Relaxed structures: GaS on Bi2Te3

In the stack, the two sheets are strained by up to about 3% to share a cell.

The stack (Bi18Ga26S26Te27), relaxed in r2SCAN+rVV10:
97
Lattice="13.0001 0 0 -6.5 11.2584 0 0 0 29.7167" pbc="T T F"
Te 0.001 0 6.979
Te 4.333 0 6.977
Te 8.667 -0.001 6.977
Te -2.166 3.752 6.977
Te 2.165 3.753 6.978
Te 6.5 3.752 6.977
Te -4.332 7.506 6.977
Te 0 7.506 6.977
Te 4.334 7.506 6.977
Bi 0 2.503 8.714
Bi 4.335 2.501 8.715
Bi 8.667 2.504 8.715
Bi -2.167 6.255 8.715
Bi 2.167 6.254 8.714
Bi 6.499 6.254 8.716
Bi -4.334 10.006 8.714
Bi 0 10.007 8.714
Bi 4.332 10.007 8.714
Te 2.167 1.251 10.78
Te 6.496 1.251 10.775
Te 10.832 1.251 10.779
Te 0.001 5.003 10.778
Te 4.334 5.006 10.773
Te 8.667 5.001 10.772
Te -2.166 8.754 10.777
Te 2.167 8.758 10.777
Te 6.502 8.756 10.776
Bi 4.338 0 12.836
Bi -2.17 3.757 12.833
Bi 2.168 3.754 12.832
Bi 6.502 3.753 12.836
Bi -4.335 7.506 12.836
Bi -0.001 7.507 12.84
Bi 4.331 7.501 12.837
Bi 2.167 11.257 12.837
Bi 6.499 11.256 12.828
Te 0.005 2.509 14.557
Te 4.344 2.496 14.574
Te 8.662 2.511 14.577
Te -2.164 6.259 14.579
Te 2.174 6.259 14.579
Te 6.497 6.251 14.583
Te -4.336 9.993 14.567
Te -0.001 10.004 14.582
Te 4.32 10.009 14.57
S 5.807 0.462 18.126
S 9.316 1.316 18.139
S 3.302 3.064 18.144
S 6.806 3.923 18.125
S -2.692 4.78 18.133
S 0.801 5.651 18.136
S 4.309 6.524 18.128
S 7.815 7.39 18.13
S -1.688 8.256 18.126
S 1.817 9.115 18.126
S -0.192 2.185 18.166
S 5.319 9.986 18.15
S -4.19 10.863 18.153
Ga 0.311 0.169 19.217
Ga 3.815 1.043 19.204
Ga 7.309 1.902 19.194
Ga 10.804 2.766 19.209
Ga 1.309 3.638 19.21
Ga 4.811 4.505 19.199
Ga 8.309 5.364 19.197
Ga -1.196 6.233 19.198
Ga 2.309 7.096 19.198
Ga 5.812 7.96 19.201
Ga -3.687 8.83 19.199
Ga -0.187 9.698 19.19
Ga 3.311 10.557 19.203
Ga 0.31 0.171 21.645
Ga 3.813 1.039 21.639
Ga 7.311 1.901 21.638
Ga 10.81 2.769 21.642
Ga 1.31 3.634 21.643
Ga 4.81 4.503 21.64
Ga 8.311 5.365 21.64
Ga -1.194 6.234 21.639
Ga 2.308 7.095 21.639
Ga 5.809 7.964 21.641
Ga -3.691 8.832 21.64
Ga -0.189 9.696 21.635
Ga 3.311 10.56 21.64
S 5.812 0.457 22.7
S 9.311 1.324 22.701
S -0.19 2.191 22.703
S 3.313 3.058 22.702
S 6.809 3.923 22.703
S -2.691 4.79 22.705
S 0.806 5.656 22.701
S 4.308 6.521 22.704
S 7.81 7.387 22.7
S -1.69 8.255 22.703
S 1.81 9.116 22.7
S 5.309 9.984 22.704
S -4.188 10.854 22.704
